Relaxed structures: Fm-3m InTe(111) on P2/c GdTaO4(001)

5 cells of InTe(111) on 3 of GdTaO4(001), with [1-21] along [110]; the film is strained by +4.3% and −2.9% in the plane and −0.5% along its normal. The learned potential PET-MAD placed the film on the substrate, for up to three pairs of terminations. DFT then relaxed up to 6 Å on each side of the interface, with the rest of the substrate held and the rest of the film rigid, and the same atoms of each slab alone.

The interface (21 Gd, 20 In, 84 O, 21 Ta and 20 Te atoms), relaxed in r2SCAN+rVV10:
166
Lattice="5.141 5.4617 0 -10.282 5.4617 0 0 0 46.08" pbc="T T F"
O -4.891 2.74 6.936
O 0.25 2.74 6.936
O -4.891 8.201 6.936
O -6.906 5.14 7.119
O -1.765 5.14 7.119
O 3.376 5.14 7.119
Ta -5.8 3.945 7.983
Ta -0.659 3.945 7.983
Gd -8.4 6.756 8.035
Gd -3.26 6.756 8.035
Gd 1.882 6.756 8.035
Ta -5.8 9.406 7.983
O -4.474 5.08 8.732
O 0.667 5.08 8.732
O -4.474 10.542 8.732
O -1.979 2.975 9.073
O -7.12 8.437 9.073
O -1.979 8.437 9.073
O 0.49 2.45 9.539
O -4.651 7.911 9.539
O 0.49 7.911 9.539
O -7.186 5.871 9.803
O -2.045 5.871 9.803
O 3.096 5.871 9.803
Ta -0.859 1.624 10.627
Gd -3.448 4.163 10.617
Gd 1.693 4.163 10.617
Ta -6 7.085 10.627
Ta -0.859 7.085 10.627
Gd -3.448 9.625 10.617
O 0.291 0.396 11.426
O -4.85 5.858 11.426
O 0.291 5.858 11.426
O -2.212 2.407 11.842
O -7.353 7.868 11.842
O -2.212 7.868 11.842
O -4.971 3.023 12.045
O 0.17 3.023 12.045
O -4.971 8.485 12.045
O -7.5 5.005 12.468
O -2.359 5.005 12.468
O 2.782 5.005 12.468
Ta -6.319 3.785 13.25
Ta -1.178 3.785 13.25
Gd -8.889 6.745 13.25
Gd -3.748 6.745 13.25
Gd 1.393 6.745 13.25
Ta -6.319 9.247 13.25
O -5.137 5.005 14.033
O 0.004 5.005 14.033
O -5.137 10.467 14.033
O -2.512 3.068 14.528
O 2.629 3.068 14.528
O -2.512 8.53 14.528
O -0.153 2.394 14.617
O -5.294 7.856 14.617
O -0.153 7.856 14.617
O -7.81 5.918 15.113
O -2.669 5.918 15.113
O 2.472 5.918 15.113
Ta -1.487 1.676 15.895
Gd -4.058 4.179 15.895
Gd 1.083 4.179 15.895
Ta -6.628 7.138 15.895
Ta -1.487 7.138 15.895
Gd -4.058 9.64 15.895
O -0.306 0.457 16.678
O -5.447 5.918 16.678
O -0.306 5.918 16.678
O -2.821 2.394 17.173
O -7.962 7.856 17.173
O -2.821 7.856 17.173
O -5.604 3.068 17.262
O -0.463 3.068 17.262
O -5.604 8.53 17.262
O -8.119 5.005 17.757
O -2.978 5.005 17.757
O 2.163 5.005 17.757
Gd 0.774 1.283 18.54
Ta -6.938 3.785 18.54
Ta -1.797 3.785 18.54
Ta 3.344 3.785 18.54
Gd -4.367 6.745 18.54
Gd 0.774 6.745 18.54
O -5.756 5.005 19.323
O -0.615 5.005 19.323
O 4.526 5.005 19.323
O -3.134 3.036 19.762
O 2.015 3.034 19.767
O -3.134 8.506 19.774
O -0.759 2.404 19.956
O -5.894 7.851 19.979
O -0.763 7.864 19.955
O -8.401 5.88 20.402
O -3.258 5.888 20.387
O 1.885 5.877 20.381
Ta -2.103 1.635 21.181
Gd -4.658 4.163 21.179
Gd 0.476 4.164 21.187
Ta -7.237 7.091 21.206
Ta -2.102 7.102 21.192
Gd -4.668 9.623 21.204
O -0.951 5.873 22.022
O 4.183 5.861 22.022
O -6.145 5.819 22.089
O -3.422 2.469 22.304
O 1.719 2.477 22.314
O -3.405 7.938 22.348
O -0.98 2.985 22.705
O -6.109 8.413 22.714
O -0.935 8.46 22.694
O -8.782 5.092 23.109
O -3.642 5.091 23.055
O 1.52 5.086 23.065
Ta -7.364 4.016 23.746
Gd 0.256 1.318 23.84
Ta -2.332 3.933 23.787
Ta 2.828 3.919 23.794
Gd 0.305 6.745 23.855
Gd -4.816 6.78 23.897
O -6.315 5.132 24.74
O -1.232 5.113 24.666
O 3.958 5.066 24.667
O -3.207 2.776 24.914
O 1.951 2.773 24.94
O -2.962 8.307 24.987
In -6.367 7.935 26.749
In -3.614 4.925 26.832
In -0.55 1.65 26.942
In 0.78 5.692 26.893
In -2.487 9.019 27.2
Te -5.057 2.787 28.549
Te 3.195 4.943 28.486
Te -8.27 6.26 28.466
Te -1.126 4.108 28.577
Te -4.132 7.235 28.9
In 1.35 3.238 30.438
In -2.775 2.214 30.523
In -5.915 5.45 30.541
In -1.714 6.568 30.574
In -4.858 9.836 30.55
Te -0.334 1.383 32.302
Te -3.418 4.66 32.302
Te 0.695 5.752 32.302
Te -6.503 7.937 32.302
Te -2.39 9.029 32.302
In -5.132 2.839 34.082
In -1.019 3.931 34.082
In 3.094 5.024 34.082
In -8.216 6.116 34.082
In -4.104 7.208 34.082
Te -2.717 2.037 35.739
Te 1.396 3.129 35.739
Te -5.802 5.314 35.739
Te -1.689 6.406 35.739
Te -4.774 9.683 35.739
In -0.444 1.86 37.891
In -3.529 5.137 37.891
In 0.584 6.229 37.891
In -6.614 8.414 37.891
In -2.501 9.506 37.891
Te -5.218 3.223 39.245
Te -1.105 4.316 39.245
Te 3.008 5.408 39.245
Te -8.303 6.5 39.245
Te -4.19 7.593 39.245

The strained slab of Fm-3m InTe(111) alone (20 In and 20 Te atoms), relaxed in r2SCAN+rVV10:
40
Lattice="5.141 5.4617 0 -10.282 5.4617 0 0 0 25.6" pbc="T T F"
In -0.374 1.384 6.615
In -3.459 4.662 6.615
In 0.654 5.755 6.615
In -6.544 7.939 6.615
In -2.43 9.032 6.615
Te -5.163 2.758 8.446
Te -1.051 3.85 8.446
Te 3.062 4.942 8.446
Te -8.248 6.035 8.446
Te -4.135 7.128 8.446
In -2.775 2.091 10.303
In 1.337 3.183 10.303
In -5.86 5.368 10.303
In -1.747 6.46 10.303
In -4.831 9.737 10.303
Te -0.333 1.276 12.085
Te -3.418 4.553 12.085
Te 0.695 5.646 12.085
Te -6.503 7.83 12.085
Te -2.39 8.923 12.085
In -5.132 2.733 13.865
In -1.019 3.825 13.865
In 3.094 4.917 13.865
In -8.216 6.01 13.865
In -4.103 7.102 13.865
Te -2.717 1.931 15.522
Te 1.396 3.023 15.522
Te -5.801 5.208 15.522
Te -1.689 6.3 15.522
Te -4.773 9.577 15.522
In -0.444 1.754 17.674
In -3.529 5.031 17.674
In 0.584 6.123 17.674
In -6.613 8.308 17.674
In -2.5 9.4 17.674
Te -5.218 3.117 19.028
Te -1.105 4.209 19.028
Te 3.008 5.301 19.028
Te -8.302 6.394 19.028
Te -4.189 7.486 19.028

The interface (21 Gd, 20 In, 84 O, 21 Ta and 20 Te atoms), relaxed in r2SCAN+rVV10:
166
Lattice="5.141 5.4617 0 -10.282 5.4617 0 0 0 46.08" pbc="T T F"
O -4.891 2.74 6.675
O 0.25 2.74 6.675
O -4.891 8.201 6.675
O -6.906 5.14 6.858
O -1.765 5.14 6.858
O 3.376 5.14 6.858
Ta -5.8 3.945 7.722
Ta -0.659 3.945 7.722
Ta -5.8 9.406 7.722
Gd -8.4 6.756 7.775
Gd -3.26 6.756 7.775
Gd 1.882 6.756 7.775
O -4.474 5.08 8.472
O 0.667 5.08 8.472
O -4.474 10.542 8.472
O -1.979 2.975 8.812
O -7.12 8.437 8.812
O -1.979 8.437 8.812
O 0.49 2.45 9.278
O -4.651 7.911 9.278
O 0.49 7.911 9.278
O -7.186 5.871 9.542
O -2.045 5.871 9.542
O 3.096 5.871 9.542
Ta -0.859 1.624 10.367
Gd -3.448 4.163 10.357
Gd 1.693 4.163 10.357
Ta -6 7.085 10.367
Ta -0.859 7.085 10.367
Gd -3.448 9.625 10.357
O 0.291 0.396 11.165
O -4.85 5.858 11.165
O 0.291 5.858 11.165
O -2.212 2.407 11.581
O -7.353 7.868 11.581
O -2.212 7.868 11.581
O -4.971 3.023 11.785
O 0.17 3.023 11.785
O -4.971 8.485 11.785
O -7.5 5.005 12.207
O -2.359 5.005 12.207
O 2.782 5.005 12.207
Ta -6.319 3.785 12.99
Ta -1.178 3.785 12.99
Gd -8.889 6.745 12.99
Gd -3.748 6.745 12.99
Gd 1.393 6.745 12.99
Ta -6.319 9.247 12.99
O -5.137 5.005 13.773
O 0.004 5.005 13.773
O -5.137 10.467 13.773
O -2.512 3.068 14.268
O 2.629 3.068 14.268
O -2.512 8.53 14.268
O -0.153 2.394 14.357
O -5.294 7.856 14.357
O -0.153 7.856 14.357
O -7.81 5.918 14.852
O -2.669 5.918 14.852
O 2.472 5.918 14.852
Ta -1.487 1.676 15.635
Gd -4.058 4.179 15.635
Gd 1.083 4.179 15.635
Ta -6.628 7.138 15.635
Ta -1.487 7.138 15.635
Gd -4.058 9.64 15.635
O -0.306 0.457 16.417
O -5.447 5.918 16.417
O -0.306 5.918 16.417
O -2.821 2.394 16.913
O -7.962 7.856 16.913
O -2.821 7.856 16.913
O -5.604 3.068 17.002
O -0.463 3.068 17.002
O -5.604 8.53 17.002
O -8.119 5.005 17.497
O -2.978 5.005 17.497
O 2.163 5.005 17.497
Gd 0.774 1.283 18.28
Ta -6.938 3.785 18.28
Ta -1.797 3.785 18.28
Ta 3.344 3.785 18.28
Gd -4.367 6.745 18.28
Gd 0.774 6.745 18.28
O -5.756 5.005 19.062
O -0.615 5.005 19.062
O 4.526 5.005 19.062
O -3.133 3.036 19.503
O 2.007 3.037 19.504
O -3.134 8.495 19.503
O -0.758 2.404 19.704
O -5.902 7.865 19.702
O -0.759 7.87 19.708
O -8.396 5.873 20.127
O -3.256 5.872 20.138
O 1.887 5.874 20.134
Ta -2.103 1.639 20.928
Gd -4.675 4.167 20.936
Gd 0.473 4.168 20.935
Ta -7.249 7.101 20.927
Ta -2.108 7.102 20.931
Gd -4.67 9.626 20.928
O -6.107 5.864 21.781
O -0.957 5.868 21.777
O 4.181 5.864 21.78
O -3.438 2.478 22.036
O 1.704 2.473 22.041
O -3.438 7.933 22.041
O -6.116 8.436 22.445
O -0.976 2.97 22.453
O -0.978 8.434 22.472
O -8.781 5.098 22.823
O 1.499 5.093 22.848
O -3.663 5.085 22.862
Ta -2.323 3.917 23.524
Ta 2.844 3.939 23.534
Ta -2.322 9.4 23.538
Gd 0.296 1.293 23.604
Gd -4.887 6.77 23.607
Gd 0.27 6.753 23.605
O -1.202 5.078 24.422
O 3.981 5.075 24.43
O -6.367 5.098 24.455
O -3.156 2.701 24.618
O 2.024 2.734 24.638
O -3.2 8.223 24.631
Te 1.854 5.187 27.032
Te -9.411 6.213 27.006
Te -5.274 7.262 27.018
Te -1.063 8.285 27.039
Te -2.178 4.044 27.277
In -6.943 5.3 28.312
In -5.973 9.761 28.317
In -3.847 2.095 28.518
In 0.304 3.213 28.453
In -2.839 6.532 28.489
Te 2.513 3.117 30.536
Te -3.625 9.637 30.502
Te -1.591 1.972 30.624
Te -4.68 5.288 30.579
Te -0.558 6.396 30.635
In 0.818 1.224 32.244
In -6.379 3.408 32.244
In -2.267 4.501 32.244
In 1.846 5.593 32.244
In -5.351 7.778 32.244
Te -3.98 2.68 34.024
Te 0.133 3.772 34.024
Te 4.245 4.865 34.024
Te -7.065 5.957 34.024
Te -2.952 7.05 34.024
In -1.569 1.906 35.825
In 2.543 2.998 35.825
In -4.654 5.183 35.825
In -0.541 6.275 35.825
In -3.626 9.552 35.825
Te 0.828 1.176 37.618
Te -2.257 4.453 37.618
Te 1.856 5.545 37.618
Te -5.341 7.73 37.618
Te -1.228 8.822 37.618
In -3.955 2.568 39.537
In 0.158 3.66 39.537
In 4.27 4.752 39.537
In -7.04 5.845 39.537
In -2.927 6.937 39.537

The strained slab of Fm-3m InTe(111) alone (20 In and 20 Te atoms), relaxed in r2SCAN+rVV10:
40
Lattice="5.141 5.4617 0 -10.282 5.4617 0 0 0 25.6" pbc="T T F"
Te -2.088 4.013 6.564
Te 2.024 5.105 6.564
Te -9.286 6.198 6.564
Te -5.174 7.29 6.564
Te -1.061 8.383 6.564
In -3.779 2.093 7.93
In 0.334 3.186 7.93
In -6.864 5.371 7.931
In -2.75 6.462 7.93
In -5.835 9.74 7.93
Te -1.535 1.946 10.083
Te 2.578 3.038 10.083
Te -4.62 5.223 10.083
Te -0.507 6.315 10.083
Te -3.592 9.592 10.083
In 0.881 1.145 11.736
In -2.203 4.422 11.736
In 1.91 5.514 11.736
In -5.288 7.699 11.736
In -1.175 8.791 11.736
Te -3.917 2.601 13.516
Te 0.196 3.694 13.516
Te 4.309 4.786 13.516
Te -7.002 5.878 13.516
Te -2.889 6.971 13.516
In -1.506 1.827 15.317
In 2.607 2.919 15.317
In -4.591 5.104 15.317
In -0.478 6.196 15.317
In -3.563 9.473 15.317
Te 0.891 1.097 17.11
Te -2.193 4.374 17.11
Te 1.92 5.467 17.11
Te -5.278 7.651 17.11
Te -1.165 8.744 17.11
In -3.892 2.489 19.029
In 0.221 3.581 19.029
In 4.334 4.674 19.029
In -6.976 5.766 19.029
In -2.864 6.858 19.029
